Relaxed structures from a DFT study of In on Al's site at the 1/2⟨110⟩ edge dislocation in Al (Fm-3m)

They can include metastable forms and reference structures, such as a clean host or a free molecule. Learned potentials proposed many of the starting structures, and made any amorphous part.

The defect in the dipole's cell (Al743In), relaxed in PBEsol with the first 502 atoms held:
744
Lattice="44.2214 0 0 0.0733 27.8419 2.4589 0 0 9.8355" pbc="T T T"
Al 5.705 1.381 0.748
Al 17.616 1.38 0.744
Al 8.663 1.494 0.717
Al 11.652 1.538 0.703
Al 14.649 1.497 0.713
Al 26.454 0.918 0.82
Al 23.516 1.069 0.798
Al 2.763 1.239 0.775
Al 20.571 1.227 0.774
Al 23.913 7.932 0.781
Al 21.132 8.079 0.795
Al 18.395 8.247 0.841
Al 4.997 8.258 0.827
Al 7.69 8.405 0.917
Al 15.707 8.394 0.939
Al 10.361 8.413 1.019
Al 13.035 8.398 1.031
Al 7.086 3.719 1.524
Al 16.238 3.718 1.517
Al 10.112 3.793 1.476
Al 13.195 3.79 1.47
Al 25.085 3.265 1.61
Al 22.164 3.411 1.589
Al 4.118 3.578 1.564
Al 19.221 3.568 1.561
Al 25.406 10.202 1.598
Al 22.637 10.352 1.61
Al 3.505 10.539 1.625
Al 19.889 10.521 1.634
Al 28.343 17.11 1.567
Al 25.61 17.272 1.602
Al 22.864 17.443 1.628
Al 0.529 17.454 1.637
Al 3.306 17.599 1.646
Al 20.097 17.596 1.641
Al 6.101 17.719 1.649
Al 17.312 17.719 1.646
Al 8.904 17.8 1.65
Al 11.71 17.828 1.65
Al 14.514 17.8 1.649
Al 6.241 10.697 1.658
Al 17.155 10.689 1.668
Al 8.977 10.79 1.696
Al 11.7 10.8 1.716
Al 14.421 10.78 1.704
Al 11.655 6.036 2.095
Al 8.524 6.027 2.199
Al 14.783 6.018 2.173
Al 32.456 19.421 2.204
Al 35.13 19.397 2.23
Al 5.454 5.922 2.335
Al 17.883 5.912 2.322
Al 29.784 19.413 2.287
Al 37.802 19.424 2.337
Al 23.745 5.62 2.411
Al 20.845 5.761 2.386
Al 24.095 12.63 2.425
Al 21.346 12.799 2.448
Al 27.1 19.546 2.389
Al 40.5 19.578 2.42
Al 24.37 19.717 2.442
Al 1.468 26.739 2.443
Al 22.008 26.727 2.445
Al 4.394 26.88 2.424
Al 19.069 26.879 2.423
Al 7.321 27.003 2.404
Al 16.133 27.007 2.401
Al 4.802 12.976 2.467
Al 18.598 12.964 2.473
Al 7.563 13.094 2.491
Al 10.326 13.146 2.512
Al 13.083 13.143 2.515
Al 15.841 13.085 2.497
Al 43.249 19.729 2.456
Al 1.818 19.867 2.466
Al 21.592 19.866 2.459
Al 4.633 19.992 2.464
Al 18.784 19.995 2.46
Al 7.463 20.091 2.46
Al 10.297 20.148 2.455
Al 13.13 20.15 2.454
Al 15.961 20.096 2.456
Al 27.911 26.417 2.5
Al 24.955 26.569 2.469
Al 22.045 1.147 3.245
Al 4.233 1.311 3.221
Al 19.095 1.305 3.219
Al 7.181 1.444 3.191
Al 16.135 1.446 3.186
Al 10.153 1.526 3.166
Al 13.155 1.528 3.164
Al 22.517 8.003 3.244
Al 25.527 14.91 3.235
Al 24.986 0.992 3.268
Al 19.757 8.16 3.271
Al 6.349 8.34 3.325
Al 17.047 8.333 3.343
Al 22.78 15.08 3.26
Al 20.027 15.244 3.281
Al 3.373 15.255 3.282
Al 6.145 15.385 3.292
Al 17.263 15.379 3.293
Al 8.927 15.467 3.3
Al 11.709 15.494 3.305
Al 14.488 15.464 3.302
Al 26.151 21.96 3.344
Al 41.551 21.98 3.324
Al 0.233 22.114 3.297
Al 23.22 22.108 3.301
Al 3.112 22.243 3.283
Al 20.329 22.245 3.282
Al 5.983 22.359 3.272
Al 8.851 22.444 3.263
Al 14.583 22.448 3.261
Al 17.453 22.364 3.269
Al 11.717 22.477 3.258
Al 9.027 8.428 3.433
Al 38.572 21.845 3.403
Al 11.697 8.394 3.499
Al 14.37 8.41 3.452
Al 29.195 21.825 3.464
Al 32.335 21.783 3.596
Al 35.453 21.777 3.557
Al 11.652 3.796 3.923
Al 20.697 3.488 4.035
Al 17.735 3.647 4
Al 5.596 3.651 4.005
Al 8.59 3.769 3.958
Al 14.726 3.768 3.95
Al 29.711 17.058 4.007
Al 26.977 17.185 4.044
Al 23.627 3.337 4.059
Al 24.019 10.274 4.062
Al 21.261 10.434 4.079
Al 4.874 10.62 4.099
Al 18.521 10.609 4.109
Al 15.787 10.747 4.146
Al 7.609 10.757 4.136
Al 24.239 17.359 4.075
Al 43.371 17.377 4.088
Al 1.915 17.529 4.102
Al 21.483 17.522 4.095
Al 4.702 17.663 4.107
Al 18.706 17.662 4.103
Al 7.502 17.765 4.108
Al 10.307 17.821 4.109
Al 13.113 17.821 4.108
Al 15.914 17.766 4.107
Al 39.931 24.183 4.148
Al 24.828 24.307 4.126
Al 42.873 24.327 4.119
Al 1.567 24.467 4.101
Al 21.895 24.46 4.102
Al 4.472 24.598 4.084
Al 18.979 24.6 4.082
Al 7.372 24.71 4.068
Al 16.072 24.715 4.065
Al 10.271 24.779 4.057
Al 13.17 24.782 4.056
Al 10.341 10.801 4.169
Al 13.059 10.794 4.173
Al 30.812 24.04 4.214
Al 33.891 24.019 4.233
Al 27.795 24.149 4.164
Al 36.945 24.056 4.194
Al 10.096 6.039 4.586
Al 13.213 6.032 4.57
Al 6.968 5.985 4.738
Al 16.353 5.978 4.715
Al 31.12 19.407 4.694
Al 33.794 19.418 4.661
Al 36.464 19.389 4.739
Al 19.376 5.836 4.822
Al 3.973 5.853 4.828
Al 28.445 19.463 4.802
Al 39.144 19.496 4.844
Al 11.724 27.094 4.846
Al 25.187 5.554 4.878
Al 22.299 5.689 4.859
Al 25.473 12.552 4.875
Al 22.72 12.714 4.894
Al 3.424 12.899 4.914
Al 19.973 12.884 4.919
Al 6.181 13.042 4.938
Al 17.221 13.032 4.944
Al 25.742 19.634 4.881
Al 41.868 19.656 4.902
Al 0.419 19.799 4.922
Al 22.986 19.793 4.912
Al 3.223 19.931 4.925
Al 20.191 19.933 4.919
Al 6.047 20.046 4.921
Al 17.374 20.05 4.917
Al 8.88 20.126 4.916
Al 14.546 20.129 4.914
Al 11.713 20.156 4.913
Al 26.432 26.49 4.943
Al 23.481 26.648 4.915
Al 44.226 26.667 4.911
Al 2.931 26.811 4.892
Al 20.538 26.804 4.893
Al 5.857 26.946 4.872
Al 17.601 26.947 4.871
Al 8.787 27.05 4.854
Al 14.664 27.054 4.852
Al 8.945 13.128 4.961
Al 14.462 13.121 4.967
Al 11.705 13.151 4.976
Al 29.393 26.355 4.975
Al 8.663 1.494 5.635
Al 11.652 1.538 5.621
Al 14.649 1.497 5.631
Al 26.454 0.919 5.738
Al 23.516 1.069 5.716
Al 2.763 1.239 5.692
Al 20.571 1.227 5.692
Al 5.705 1.381 5.666
Al 17.616 1.38 5.662
Al 23.913 7.932 5.698
Al 21.132 8.079 5.712
Al 4.997 8.258 5.745
Al 26.903 14.833 5.681
Al 24.154 14.994 5.707
Al 1.99 15.178 5.734
Al 21.405 15.164 5.73
Al 4.758 15.325 5.746
Al 18.647 15.317 5.747
Al 1.674 22.179 5.749
Al 21.772 22.178 5.749
Al 4.548 22.304 5.736
Al 18.89 22.308 5.734
Al 7.418 22.407 5.726
Al 16.018 22.412 5.723
Al 10.284 22.468 5.719
Al 13.15 22.47 5.718
Al 18.395 8.247 5.759
Al 7.69 8.405 5.835
Al 7.536 15.433 5.756
Al 15.876 15.428 5.757
Al 10.318 15.488 5.762
Al 13.099 15.486 5.763
Al 27.652 21.885 5.85
Al 40.076 21.911 5.812
Al 24.678 22.036 5.776
Al 43.008 22.048 5.767
Al 10.361 8.413 5.937
Al 13.035 8.397 5.948
Al 15.707 8.394 5.856
Al 37.025 21.797 5.938
Al 30.769 21.792 6.005
Al 33.892 21.778 6.059
Al 7.086 3.719 6.442
Al 16.238 3.718 6.435
Al 10.112 3.792 6.393
Al 13.195 3.789 6.388
Al 25.085 3.265 6.528
Al 22.164 3.411 6.507
Al 4.118 3.578 6.481
Al 19.221 3.568 6.479
Al 25.406 10.202 6.516
Al 22.637 10.352 6.528
Al 3.505 10.539 6.543
Al 28.343 17.11 6.485
Al 25.61 17.272 6.52
Al 22.864 17.443 6.545
Al 20.435 24.532 6.55
Al 5.922 24.658 6.534
Al 17.525 24.662 6.532
Al 8.822 24.752 6.52
Al 11.72 24.79 6.514
Al 14.621 24.756 6.518
Al 19.889 10.521 6.552
Al 6.241 10.697 6.576
Al 17.155 10.689 6.586
Al 8.977 10.79 6.614
Al 11.7 10.8 6.634
Al 14.421 10.78 6.622
Al 0.529 17.454 6.555
Al 3.306 17.599 6.564
Al 20.097 17.596 6.559
Al 6.101 17.719 6.567
Al 17.312 17.719 6.564
Al 8.904 17.8 6.567
Al 11.71 17.828 6.567
Al 14.514 17.8 6.566
Al 29.296 24.082 6.648
Al 38.444 24.113 6.628
Al 26.307 24.227 6.601
Al 41.407 24.255 6.591
Al 0.112 24.398 6.568
Al 23.359 24.385 6.572
Al 3.02 24.534 6.551
Al 32.348 24.023 6.691
Al 35.428 24.026 6.677
Al 11.655 6.036 7.013
Al 8.525 6.027 7.116
Al 14.782 6.018 7.09
Al 32.456 19.421 7.122
Al 35.13 19.397 7.148
Al 17.883 5.912 7.24
Al 29.784 19.413 7.205
Al 23.745 5.62 7.328
Al 20.845 5.761 7.304
Al 5.454 5.922 7.253
Al 24.095 12.63 7.343
Al 37.801 19.424 7.254
Al 27.1 19.546 7.307
Al 40.499 19.578 7.338
Al 4.394 26.88 7.342
Al 19.069 26.879 7.341
Al 7.321 27.003 7.321
Al 16.133 27.007 7.319
Al 10.255 27.081 7.307
Al 13.195 27.084 7.307
Al 21.346 12.799 7.365
Al 4.802 12.976 7.385
Al 18.598 12.964 7.391
Al 7.563 13.094 7.408
Al 10.326 13.146 7.43
Al 13.083 13.143 7.433
Al 15.841 13.085 7.415
Al 24.37 19.717 7.36
Al 43.249 19.729 7.374
Al 1.818 19.867 7.383
Al 21.592 19.866 7.376
Al 4.633 19.992 7.382
Al 18.784 19.995 7.377
Al 7.463 20.091 7.377
Al 10.297 20.148 7.373
Al 13.13 20.15 7.372
Al 15.961 20.096 7.374
Al 27.911 26.417 7.418
Al 24.955 26.569 7.387
Al 1.468 26.739 7.361
Al 22.008 26.727 7.363
Al 4.233 1.311 8.139
Al 19.095 1.305 8.136
Al 7.181 1.444 8.108
Al 16.135 1.446 8.104
Al 10.153 1.526 8.083
Al 13.154 1.528 8.081
Al 24.986 0.992 8.185
Al 22.045 1.147 8.163
Al 22.518 8.003 8.161
Al 19.757 8.159 8.188
Al 6.349 8.34 8.242
Al 25.527 14.91 8.153
Al 22.78 15.08 8.178
Al 20.027 15.244 8.198
Al 3.373 15.255 8.199
Al 6.145 15.385 8.21
Al 17.263 15.379 8.211
Al 8.927 15.467 8.218
Al 11.709 15.494 8.223
Al 14.488 15.464 8.22
Al 41.551 21.98 8.242
Al 0.233 22.114 8.215
Al 23.22 22.108 8.219
Al 3.112 22.243 8.201
Al 20.329 22.245 8.2
Al 5.983 22.359 8.19
Al 8.851 22.444 8.18
Al 14.583 22.448 8.178
Al 17.453 22.364 8.187
Al 11.717 22.477 8.176
Al 17.047 8.334 8.26
Al 38.571 21.845 8.321
Al 26.151 21.96 8.262
Al 9.026 8.428 8.35
Al 11.697 8.394 8.416
Al 14.37 8.41 8.369
Al 29.195 21.825 8.382
Al 32.335 21.783 8.514
Al 35.454 21.777 8.475
Al 11.652 3.796 8.841
Al 17.735 3.647 8.917
Al 5.597 3.651 8.922
Al 8.59 3.769 8.875
Al 14.726 3.768 8.867
Al 29.711 17.058 8.924
Al 23.627 3.337 8.976
Al 20.697 3.488 8.953
Al 24.019 10.274 8.979
Al 21.261 10.434 8.996
Al 4.874 10.62 9.017
Al 18.522 10.609 9.026
Al 26.977 17.185 8.961
Al 24.239 17.359 8.993
Al 43.371 17.377 9.005
Al 1.915 17.529 9.019
Al 21.483 17.522 9.012
Al 4.702 17.663 9.024
Al 18.706 17.662 9.021
Al 7.502 17.765 9.025
Al 10.307 17.821 9.026
Al 13.113 17.821 9.025
Al 15.914 17.766 9.024
Al 24.828 24.307 9.044
Al 42.874 24.327 9.037
Al 1.567 24.467 9.018
Al 21.895 24.46 9.019
Al 4.472 24.598 9.001
Al 18.979 24.6 8.999
Al 7.372 24.71 8.985
Al 16.072 24.715 8.983
Al 10.271 24.779 8.975
Al 13.17 24.782 8.974
Al 15.787 10.747 9.063
Al 7.609 10.757 9.053
Al 10.341 10.801 9.086
Al 13.059 10.794 9.09
Al 30.812 24.04 9.132
Al 27.795 24.149 9.081
Al 36.945 24.057 9.111
Al 39.931 24.182 9.066
Al 33.891 24.019 9.151
Al 10.095 6.039 9.503
Al 13.213 6.032 9.488
Al 16.352 5.978 9.631
Al 31.12 19.407 9.612
Al 33.794 19.418 9.578
Al 19.376 5.836 9.739
Al 3.973 5.853 9.745
Al 6.968 5.985 9.654
Al 36.464 19.389 9.656
Al 28.445 19.463 9.719
Al 25.187 5.554 9.795
Al 22.299 5.689 9.777
Al 25.473 12.552 9.792
Al 22.72 12.714 9.812
Al 3.424 12.899 9.832
Al 19.973 12.884 9.837
Al 39.145 19.496 9.761
Al 25.742 19.634 9.798
Al 41.868 19.656 9.819
Al 0.419 19.799 9.839
Al 22.986 19.793 9.829
Al 3.223 19.932 9.842
Al 20.191 19.933 9.836
Al 6.047 20.046 9.838
Al 17.374 20.05 9.834
Al 8.88 20.126 9.833
Al 14.546 20.129 9.831
Al 11.713 20.156 9.83
Al 23.481 26.648 9.833
Al 44.226 26.667 9.828
Al 2.931 26.811 9.81
Al 20.538 26.804 9.81
Al 5.857 26.946 9.79
Al 17.601 26.948 9.788
Al 8.787 27.05 9.771
Al 11.724 27.094 9.764
Al 14.664 27.054 9.77
Al 6.181 13.042 9.855
Al 17.221 13.032 9.861
Al 8.945 13.128 9.878
Al 14.462 13.122 9.884
Al 11.705 13.151 9.893
Al 29.393 26.355 9.893
Al 26.432 26.49 9.86
Al 26.903 14.833 10.599
Al 24.154 14.994 10.624
Al 21.405 15.164 10.648
Al 7.418 22.407 10.643
Al 16.018 22.412 10.64
Al 10.284 22.468 10.636
Al 13.15 22.47 10.635
Al 1.99 15.178 10.651
Al 4.758 15.325 10.664
Al 18.647 15.317 10.664
Al 7.536 15.433 10.673
Al 15.876 15.428 10.674
Al 10.318 15.488 10.68
Al 13.099 15.486 10.681
Al 40.076 21.911 10.729
Al 24.677 22.036 10.693
Al 43.008 22.048 10.684
Al 1.674 22.179 10.666
Al 21.772 22.178 10.667
Al 4.548 22.304 10.654
Al 18.89 22.308 10.651
Al 27.652 21.885 10.767
Al 30.769 21.792 10.922
Al 37.025 21.797 10.855
Al 33.892 21.778 10.976
Al 17.525 24.662 11.449
Al 8.822 24.751 11.437
Al 11.72 24.79 11.431
Al 14.621 24.756 11.435
Al 38.444 24.113 11.545
Al 26.307 24.227 11.519
Al 41.407 24.255 11.508
Al 0.112 24.398 11.485
Al 23.359 24.385 11.489
Al 3.02 24.534 11.468
Al 20.435 24.532 11.468
Al 5.922 24.658 11.452
Al 32.348 24.023 11.608
Al 35.428 24.026 11.594
Al 29.296 24.082 11.565
Al 10.255 27.081 12.225
Al 13.195 27.084 12.224
Al 35.173 7.672 0.725
Al 38.086 7.737 0.721
Al 29.387 0.793 0.84
Al 38.206 0.817 0.836
Al 41.138 0.944 0.811
Al 44.058 1.092 0.794
Al 29.537 7.711 0.782
Al 32.357 7.66 0.784
Al 26.72 7.806 0.781
Al 40.898 7.838 0.775
Al 43.7 7.967 0.774
Al 2.258 8.105 0.787
Al 32.32 0.718 0.85
Al 35.266 0.731 0.852
Al 36.602 10.085 1.545
Al 31.076 17.032 1.532
Al 33.794 17.018 1.523
Al 36.521 17.035 1.546
Al 30.888 3.045 1.64
Al 33.779 3.003 1.64
Al 27.99 3.137 1.628
Al 36.698 3.054 1.638
Al 39.618 3.148 1.616
Al 42.509 3.293 1.604
Al 1.192 3.434 1.587
Al 30.988 10.011 1.591
Al 33.796 9.987 1.592
Al 28.19 10.085 1.593
Al 39.407 10.111 1.592
Al 42.203 10.237 1.596
Al 0.754 10.383 1.605
Al 39.258 17.139 1.585
Al 41.996 17.298 1.617
Al 32.343 5.332 2.437
Al 35.184 5.288 2.42
Al 29.486 5.391 2.435
Al 38.141 5.358 2.411
Al 26.622 5.492 2.425
Al 40.986 5.52 2.418
Al 43.852 5.651 2.407
Al 2.516 5.784 2.388
Al 32.403 12.329 2.393
Al 29.624 12.379 2.399
Al 35.183 12.353 2.391
Al 37.972 12.414 2.399
Al 26.853 12.483 2.409
Al 40.748 12.511 2.411
Al 43.514 12.66 2.426
Al 2.049 12.82 2.444
Al 30.878 26.306 2.528
Al 33.878 26.275 2.537
Al 36.865 26.329 2.522
Al 39.823 26.449 2.488
Al 42.763 26.592 2.462
Al 1.299 1.165 3.244
Al 30.935 7.68 3.244
Al 33.72 7.655 3.245
In 36.629 7.692 3.239
Al 28.123 7.754 3.241
Al 39.538 7.792 3.241
Al 25.313 7.866 3.239
Al 42.314 7.902 3.234
Al 0.877 8.035 3.237
Al 31.037 14.69 3.187
Al 33.793 14.674 3.18
Al 36.557 14.704 3.197
Al 28.279 14.769 3.21
Al 39.324 14.797 3.221
Al 42.08 14.939 3.245
Al 30.856 0.75 3.308
Al 33.793 0.714 3.314
Al 36.737 0.768 3.304
Al 27.921 0.851 3.29
Al 39.672 0.877 3.285
Al 42.595 1.021 3.264
Al 3.636 8.179 3.26
Al 0.613 15.099 3.266
Al 2.651 3.505 4.036
Al 32.436 17.022 3.982
Al 35.155 17.019 3.99
Al 37.89 17.075 4.025
Al 32.344 3.027 4.104
Al 35.242 3.022 4.104
Al 29.442 3.087 4.094
Al 38.152 3.099 4.091
Al 26.539 3.198 4.078
Al 41.051 3.231 4.074
Al 43.957 3.365 4.055
Al 29.583 10.044 4.052
Al 32.378 10.001 4.052
Al 26.795 10.139 4.054
Al 35.167 10.066 4.064
Al 38.04 10.123 4.062
Al 40.822 10.18 4.055
Al 43.598 10.31 4.058
Al 2.134 10.46 4.072
Al 40.626 17.218 4.062
Al 33.795 5.338 4.898
Al 36.661 5.317 4.944
Al 28.058 5.438 4.89
Al 30.925 5.359 4.897
Al 39.531 5.471 4.883
Al 42.408 5.588 4.873
Al 1.067 5.717 4.859
Al 33.783 12.347 4.856
Al 28.236 12.425 4.863
Al 31.009 12.351 4.855
Al 36.577 12.38 4.857
Al 39.37 12.467 4.868
Al 42.137 12.587 4.878
Al 0.673 12.74 4.894
Al 41.295 26.519 4.933
Al 32.374 26.28 4.995
Al 35.377 26.292 4.991
Al 38.347 26.383 4.964
Al 32.413 14.679 5.642
Al 35.173 14.684 5.646
Al 41.132 0.95 5.733
Al 44.057 1.093 5.712
Al 29.538 7.711 5.703
Al 32.359 7.666 5.705
Al 26.72 7.806 5.699
Al 40.898 7.843 5.697
Al 43.701 7.967 5.694
Al 2.258 8.105 5.704
Al 29.658 14.722 5.658
Al 37.941 14.744 5.668
Al 40.704 14.866 5.694
Al 43.456 15.019 5.716
Al 32.325 0.724 5.771
Al 35.266 0.732 5.771
Al 29.388 0.794 5.758
Al 38.205 0.818 5.756
Al 35.176 7.669 5.761
Al 38.088 7.736 5.756
Al 33.794 17.018 6.441
Al 27.992 3.139 6.546
Al 39.599 3.17 6.541
Al 42.504 3.296 6.521
Al 1.19 3.435 6.505
Al 30.984 10.013 6.51
Al 33.782 9.998 6.509
Al 36.602 10.024 6.497
Al 28.189 10.085 6.512
Al 39.421 10.121 6.512
Al 42.207 10.239 6.515
Al 0.756 10.383 6.523
Al 31.075 17.033 6.45
Al 36.521 17.036 6.464
Al 39.258 17.139 6.503
Al 41.996 17.299 6.535
Al 30.893 3.049 6.557
Al 33.795 3.024 6.563
Al 36.697 3.051 6.571
Al 26.623 5.492 7.343
Al 40.975 5.525 7.334
Al 43.848 5.652 7.325
Al 2.515 5.784 7.305
Al 32.4 12.332 7.313
Al 35.184 12.338 7.307
Al 29.624 12.379 7.318
Al 37.971 12.401 7.314
Al 26.854 12.483 7.328
Al 40.751 12.514 7.332
Al 43.515 12.66 7.345
Al 32.356 5.339 7.353
Al 35.224 5.343 7.375
Al 29.491 5.392 7.353
Al 38.102 5.413 7.367
Al 2.049 12.82 7.363
Al 30.878 26.308 7.447
Al 36.865 26.33 7.439
Al 39.823 26.448 7.407
Al 42.762 26.593 7.38
Al 33.877 26.275 7.455
Al 31.038 14.689 8.107
Al 33.794 14.669 8.099
Al 36.557 14.704 8.111
Al 28.279 14.769 8.128
Al 39.322 14.793 8.139
Al 30.855 0.75 8.224
Al 33.796 0.719 8.231
Al 36.737 0.767 8.227
Al 27.921 0.851 8.207
Al 39.669 0.883 8.202
Al 42.595 1.02 8.18
Al 1.299 1.165 8.161
Al 30.95 7.68 8.162
Al 33.768 7.659 8.161
Al 36.631 7.697 8.16
Al 28.128 7.754 8.159
Al 39.491 7.785 8.155
Al 25.314 7.866 8.156
Al 42.299 7.901 8.152
Al 0.872 8.035 8.155
Al 3.635 8.179 8.178
Al 42.079 14.938 8.164
Al 0.612 15.099 8.184
Al 35.195 10.006 8.949
Al 32.436 17.021 8.9
Al 35.155 17.019 8.908
Al 37.89 17.075 8.943
Al 32.34 3.024 9.018
Al 35.244 3.035 9.027
Al 29.442 3.087 9.011
Al 38.15 3.112 9.015
Al 26.539 3.198 8.996
Al 41.056 3.228 8.987
Al 43.957 3.364 8.972
Al 2.652 3.505 8.953
Al 29.587 10.042 8.969
Al 32.388 9.994 8.971
Al 26.796 10.139 8.972
Al 38.009 10.07 8.95
Al 40.811 10.172 8.973
Al 43.593 10.308 8.976
Al 2.133 10.459 8.99
Al 40.626 17.217 8.98
Al 33.777 5.328 9.813
Al 28.056 5.437 9.807
Al 30.92 5.357 9.813
Al 36.663 5.379 9.824
Al 39.551 5.461 9.799
Al 42.414 5.586 9.789
Al 1.069 5.717 9.775
Al 31.013 12.347 9.773
Al 33.794 12.324 9.77
Al 28.238 12.424 9.781
Al 36.578 12.377 9.76
Al 39.361 12.448 9.783
Al 42.133 12.583 9.796
Al 0.671 12.739 9.812
Al 32.375 26.281 9.913
Al 35.377 26.293 9.909
Al 38.347 26.383 9.882
Al 41.294 26.52 9.851
Al 29.659 14.721 10.575
Al 32.416 14.672 10.558
Al 35.174 14.681 10.561
Al 37.941 14.741 10.584
Al 40.702 14.861 10.61
Al 43.455 15.018 10.633
